Relaxed structures from a DFT study of SiH2N(C(CH3)(NCH3))(CH3) adsorbed on Ru(10-11)

They can include metastable forms and reference structures, such as a clean host or a free molecule. Learned potentials proposed many of the starting structures, and made any amorphous part.

A slab (C4H11N2Ru56Si), relaxed in rev-vdW-DF2 with the first 28 atoms held:
74
Lattice="9.7555 0 0 -4.8777 9.4871 0 0 0 25" pbc="T T F"
Ru 3.493 0 6
Ru 8.371 1.355 6
Ru 3.493 2.711 6
Ru -1.385 4.066 6
Ru 3.493 5.421 6
Ru -1.385 6.777 6
Ru 3.493 8.132 6
Ru 0.866 0 6.343
Ru 5.743 1.355 6.343
Ru 0.866 2.711 6.343
Ru 5.744 4.066 6.343
Ru 0.866 5.421 6.343
Ru 5.744 6.777 6.343
Ru 0.866 8.132 6.343
Ru 7.241 0 8.058
Ru 2.363 1.355 8.058
Ru 7.241 2.711 8.058
Ru 2.363 4.066 8.058
Ru -2.515 5.421 8.058
Ru 2.363 6.777 8.058
Ru -2.515 8.132 8.058
Ru 4.614 0 8.401
Ru -0.264 1.355 8.401
Ru 4.614 2.711 8.401
Ru -0.264 4.066 8.401
Ru 4.614 5.421 8.401
Ru -0.264 6.777 8.401
Ru 4.614 8.132 8.401
Ru 1.221 0.001 10.141
Ru 6.117 4.054 10.14
Ru 1.2 5.436 10.112
Ru 1.206 8.125 10.107
Ru 6.093 1.361 10.157
Ru 1.201 2.718 10.157
Ru 6.113 6.789 10.156
Ru -1.395 8.165 10.443
Ru 3.462 1.376 10.47
Ru 8.351 2.684 10.475
Ru 3.477 4.098 10.5
Ru -1.408 5.419 10.466
Ru 3.489 6.781 10.523
Ru 3.483 9.462 10.534
Ru 4.977 0.003 12.141
Ru 0.114 1.365 12.145
Ru 4.98 2.685 12.117
Ru 0.131 6.787 12.113
Ru 0.071 4.07 12.152
Ru 5.029 5.371 12.179
Ru 5.082 8.153 12.247
Ru 2.37 0.058 12.412
Ru 7.219 1.41 12.441
Ru 2.333 2.679 12.427
Ru -2.434 6.805 12.447
Ru 7.217 4.086 12.502
Ru 2.302 5.392 12.509
Ru 2.313 8.176 12.507
H 6.336 0.041 13.466
H 1.432 4.029 13.458
Si 3.746 6.787 13.747
N 6.015 5.058 13.993
C -3.275 6.41 14.335
N 5.328 7.338 14.466
H 4.961 3.374 14.71
C 5.461 4.269 15.109
H -1.493 5.709 15.286
H -3.461 9.046 15.28
H 4.517 9.053 15.354
C -2.275 6.456 15.477
H -1.786 7.437 15.547
C 5.406 8.418 15.46
H 4.715 4.861 15.672
H 6.267 3.953 15.79
H -2.748 6.231 16.451
H 5.448 8.012 16.484

A slab (C4H11N2Ru56Si), relaxed in rev-vdW-DF2 with the first 28 atoms held:
74
Lattice="9.7555 0 0 -4.8777 9.4871 0 0 0 25" pbc="T T F"
Ru 3.493 0 6
Ru 8.371 1.355 6
Ru 3.493 2.711 6
Ru -1.385 4.066 6
Ru 3.493 5.421 6
Ru -1.385 6.777 6
Ru 3.493 8.132 6
Ru 0.866 0 6.343
Ru 5.743 1.355 6.343
Ru 0.866 2.711 6.343
Ru 5.744 4.066 6.343
Ru 0.866 5.421 6.343
Ru 5.744 6.777 6.343
Ru 0.866 8.132 6.343
Ru 7.241 0 8.058
Ru 2.363 1.355 8.058
Ru 7.241 2.711 8.058
Ru 2.363 4.066 8.058
Ru -2.515 5.421 8.058
Ru 2.363 6.777 8.058
Ru -2.515 8.132 8.058
Ru 4.614 0 8.401
Ru -0.264 1.355 8.401
Ru 4.614 2.711 8.401
Ru -0.264 4.066 8.401
Ru 4.614 5.421 8.401
Ru -0.264 6.777 8.401
Ru 4.614 8.132 8.401
Ru 1.228 0.009 10.125
Ru 1.218 5.43 10.107
Ru 1.208 8.119 10.134
Ru 6.092 1.36 10.152
Ru 1.217 2.726 10.152
Ru 6.12 4.065 10.163
Ru 6.124 6.785 10.186
Ru 3.465 1.367 10.491
Ru 8.354 2.696 10.479
Ru 3.494 4.087 10.507
Ru -1.39 5.413 10.472
Ru 3.505 6.776 10.487
Ru -1.414 8.14 10.474
Ru 3.469 9.478 10.49
Ru 0.122 1.373 12.141
Ru 5.017 2.695 12.138
Ru 0.138 4.051 12.122
Ru 0.15 6.789 12.119
Ru 0.102 9.481 12.144
Ru 5.035 5.394 12.178
Ru 4.987 8.146 12.19
Ru 2.316 0.013 12.415
Ru 7.215 1.354 12.422
Ru 2.346 2.694 12.421
Ru 2.305 8.203 12.445
Ru 7.277 4.007 12.496
Ru 2.351 5.404 12.51
Ru -2.455 6.805 12.573
Si 3.751 6.788 13.918
H 2.239 5.197 14.143
N -2.209 5.359 14.101
N 5.178 5.641 14.306
C 6.497 6.237 14.447
H -0.285 4.612 14.532
H 3.982 4.048 15.006
C -1.058 5.237 15.007
H 5.739 3.768 15.147
C 4.941 4.522 15.244
H -0.605 6.212 15.245
H 3.378 7.236 15.314
C -3.097 7.183 15.615
H -2.141 7.72 15.57
H -3.902 7.931 15.587
H -1.384 4.742 15.94
H 4.911 4.906 16.279
H -3.153 6.647 16.581

A slab (C4H11N2Ru56Si), relaxed in rev-vdW-DF2 with the first 28 atoms held:
74
Lattice="9.7555 0 0 -4.8777 9.4871 0 0 0 25" pbc="T T F"
Ru 3.493 0 6
Ru 8.371 1.355 6
Ru 3.493 2.711 6
Ru -1.385 4.066 6
Ru 3.493 5.421 6
Ru -1.385 6.777 6
Ru 3.493 8.132 6
Ru 0.866 0 6.343
Ru 5.743 1.355 6.343
Ru 0.866 2.711 6.343
Ru 5.744 4.066 6.343
Ru 0.866 5.421 6.343
Ru 5.744 6.777 6.343
Ru 0.866 8.132 6.343
Ru 7.241 0 8.058
Ru 2.363 1.355 8.058
Ru 7.241 2.711 8.058
Ru 2.363 4.066 8.058
Ru -2.515 5.421 8.058
Ru 2.363 6.777 8.058
Ru -2.515 8.132 8.058
Ru 4.614 0 8.401
Ru -0.264 1.355 8.401
Ru 4.614 2.711 8.401
Ru -0.264 4.066 8.401
Ru 4.614 5.421 8.401
Ru -0.264 6.777 8.401
Ru 4.614 8.132 8.401
Ru 1.22 0.001 10.14
Ru 1.204 2.716 10.146
Ru 6.117 4.056 10.14
Ru 1.206 5.432 10.12
Ru 1.208 8.129 10.109
Ru 6.089 1.359 10.156
Ru 6.111 6.79 10.155
Ru -1.39 8.16 10.446
Ru 3.459 1.375 10.473
Ru 8.351 2.689 10.479
Ru 3.482 4.099 10.484
Ru -1.409 5.418 10.468
Ru 3.488 6.784 10.519
Ru 3.482 9.463 10.537
Ru 4.975 0.002 12.139
Ru 0.119 1.379 12.146
Ru 4.975 2.688 12.118
Ru 0.083 4.054 12.147
Ru 0.122 6.781 12.128
Ru 5.019 5.367 12.18
Ru 5.077 8.155 12.246
Ru 2.369 0.057 12.415
Ru 7.215 1.411 12.441
Ru 2.33 2.695 12.411
Ru -2.452 6.807 12.443
Ru 7.209 4.085 12.503
Ru 2.318 5.351 12.519
Ru 2.324 8.194 12.508
H 0.638 5.407 13.359
H 6.324 0.036 13.473
Si 3.744 6.786 13.741
N 6.014 5.058 13.993
C -3.28 6.412 14.334
N 5.321 7.336 14.469
H 4.977 3.368 14.722
C 5.472 4.268 15.115
H -1.488 5.717 15.273
H -3.475 9.046 15.285
H 4.504 9.041 15.368
C -2.273 6.462 15.469
H -1.788 7.445 15.534
C 5.398 8.412 15.468
H 4.724 4.856 15.68
H 6.285 3.963 15.793
H -2.739 6.234 16.445
H 5.449 8.001 16.489

A slab (C4H11N2Ru56Si), relaxed in rev-vdW-DF2 with the first 28 atoms held:
74
Lattice="9.7555 0 0 -4.8777 9.4871 0 0 0 25" pbc="T T F"
Ru 3.493 0 6
Ru 8.371 1.355 6
Ru 3.493 2.711 6
Ru -1.385 4.066 6
Ru 3.493 5.421 6
Ru -1.385 6.777 6
Ru 3.493 8.132 6
Ru 0.866 0 6.343
Ru 5.743 1.355 6.343
Ru 0.866 2.711 6.343
Ru 5.744 4.066 6.343
Ru 0.866 5.421 6.343
Ru 5.744 6.777 6.343
Ru 0.866 8.132 6.343
Ru 7.241 0 8.058
Ru 2.363 1.355 8.058
Ru 7.241 2.711 8.058
Ru 2.363 4.066 8.058
Ru -2.515 5.421 8.058
Ru 2.363 6.777 8.058
Ru -2.515 8.132 8.058
Ru 4.614 0 8.401
Ru -0.264 1.355 8.401
Ru 4.614 2.711 8.401
Ru -0.264 4.066 8.401
Ru 4.614 5.421 8.401
Ru -0.264 6.777 8.401
Ru 4.614 8.132 8.401
Ru 1.224 0.001 10.136
Ru 6.09 1.362 10.14
Ru 6.077 4.071 10.1
Ru 1.221 5.432 10.134
Ru 6.095 6.774 10.142
Ru 1.227 8.142 10.134
Ru 1.221 2.725 10.156
Ru 8.355 0.021 10.491
Ru 3.48 1.355 10.474
Ru 8.352 2.726 10.514
Ru 3.462 4.072 10.47
Ru -1.416 5.408 10.517
Ru 3.475 6.8 10.476
Ru -1.392 8.109 10.498
Ru 4.983 2.713 12.143
Ru 4.997 5.436 12.124
Ru 5.029 8.124 12.137
Ru 0.151 1.356 12.167
Ru 0.145 6.771 12.186
Ru 0.12 9.475 12.152
Ru 0.154 4.095 12.318
Ru 2.332 0.013 12.414
Ru 2.377 2.704 12.426
Ru 7.18 4.092 12.428
Ru 2.429 5.429 12.432
Ru 2.37 8.12 12.418
Ru 7.239 1.309 12.519
Ru -2.508 6.791 12.527
H 5.569 1.359 13.371
N -0.164 5.558 13.849
Si -1.088 2.749 13.922
C -1.573 5.647 14.232
N -2.098 4.322 14.491
H 1.793 5.355 14.66
C 0.759 5.571 15
H -1.332 7.609 15.111
H 5.719 4.827 15.214
H -0.794 2.265 15.323
C -1.873 6.676 15.32
H 6.205 3.129 15.405
H -2.947 6.909 15.368
C 6.567 4.165 15.457
H 0.767 6.554 15.497
H 0.484 4.781 15.723
H -1.567 6.303 16.316
H 6.92 4.371 16.481

A slab (C4H11N2Ru56Si), relaxed in rev-vdW-DF2 with the first 28 atoms held:
74
Lattice="9.7555 0 0 -4.8777 9.4871 0 0 0 25" pbc="T T F"
Ru 3.493 0 6
Ru 8.371 1.355 6
Ru 3.493 2.711 6
Ru -1.385 4.066 6
Ru 3.493 5.421 6
Ru -1.385 6.777 6
Ru 3.493 8.132 6
Ru 0.866 0 6.343
Ru 5.743 1.355 6.343
Ru 0.866 2.711 6.343
Ru 5.744 4.066 6.343
Ru 0.866 5.421 6.343
Ru 5.744 6.777 6.343
Ru 0.866 8.132 6.343
Ru 7.241 0 8.058
Ru 2.363 1.355 8.058
Ru 7.241 2.711 8.058
Ru 2.363 4.066 8.058
Ru -2.515 5.421 8.058
Ru 2.363 6.777 8.058
Ru -2.515 8.132 8.058
Ru 4.614 0 8.401
Ru -0.264 1.355 8.401
Ru 4.614 2.711 8.401
Ru -0.264 4.066 8.401
Ru 4.614 5.421 8.401
Ru -0.264 6.777 8.401
Ru 4.614 8.132 8.401
Ru 1.214 0.014 10.11
Ru 1.215 2.715 10.118
Ru 6.109 1.376 10.162
Ru 6.096 4.055 10.157
Ru 1.219 5.423 10.153
Ru 6.09 6.785 10.152
Ru 1.238 8.13 10.162
Ru 8.355 0.001 10.472
Ru 3.494 1.353 10.503
Ru -1.387 2.732 10.464
Ru 3.501 4.051 10.517
Ru -1.411 5.426 10.482
Ru 3.474 6.765 10.486
Ru -1.387 8.141 10.477
Ru 0.15 1.369 12.123
Ru 0.098 4.09 12.139
Ru 0.133 6.765 12.139
Ru 5.012 8.132 12.131
Ru 5.017 5.438 12.157
Ru 0.113 9.461 12.153
Ru 5.035 2.654 12.278
Ru 7.331 1.353 12.437
Ru 7.236 4.073 12.419
Ru 2.345 5.465 12.426
Ru -2.526 6.781 12.42
Ru 2.344 2.816 12.487
Ru 2.38 8.165 12.512
Ru -2.553 9.436 12.47
N 6.954 0.141 14.062
H 2.413 3.162 14.135
C 5.511 0.212 14.21
Si 3.13 1.417 14.172
N 4.951 1.603 14.333
H 8.867 0.024 14.915
H 0.541 7.743 15.11
H -0.988 8.621 15.208
C 7.822 0.036 15.251
H 6.525 2.693 15.259
C 0.102 8.739 15.27
C 5.465 2.451 15.431
H 4.901 3.394 15.442
H 2.674 1.294 15.604
H 2.741 8.593 15.806
H 7.676 0.893 15.929
H 0.361 9.078 16.29
H 5.346 1.947 16.406
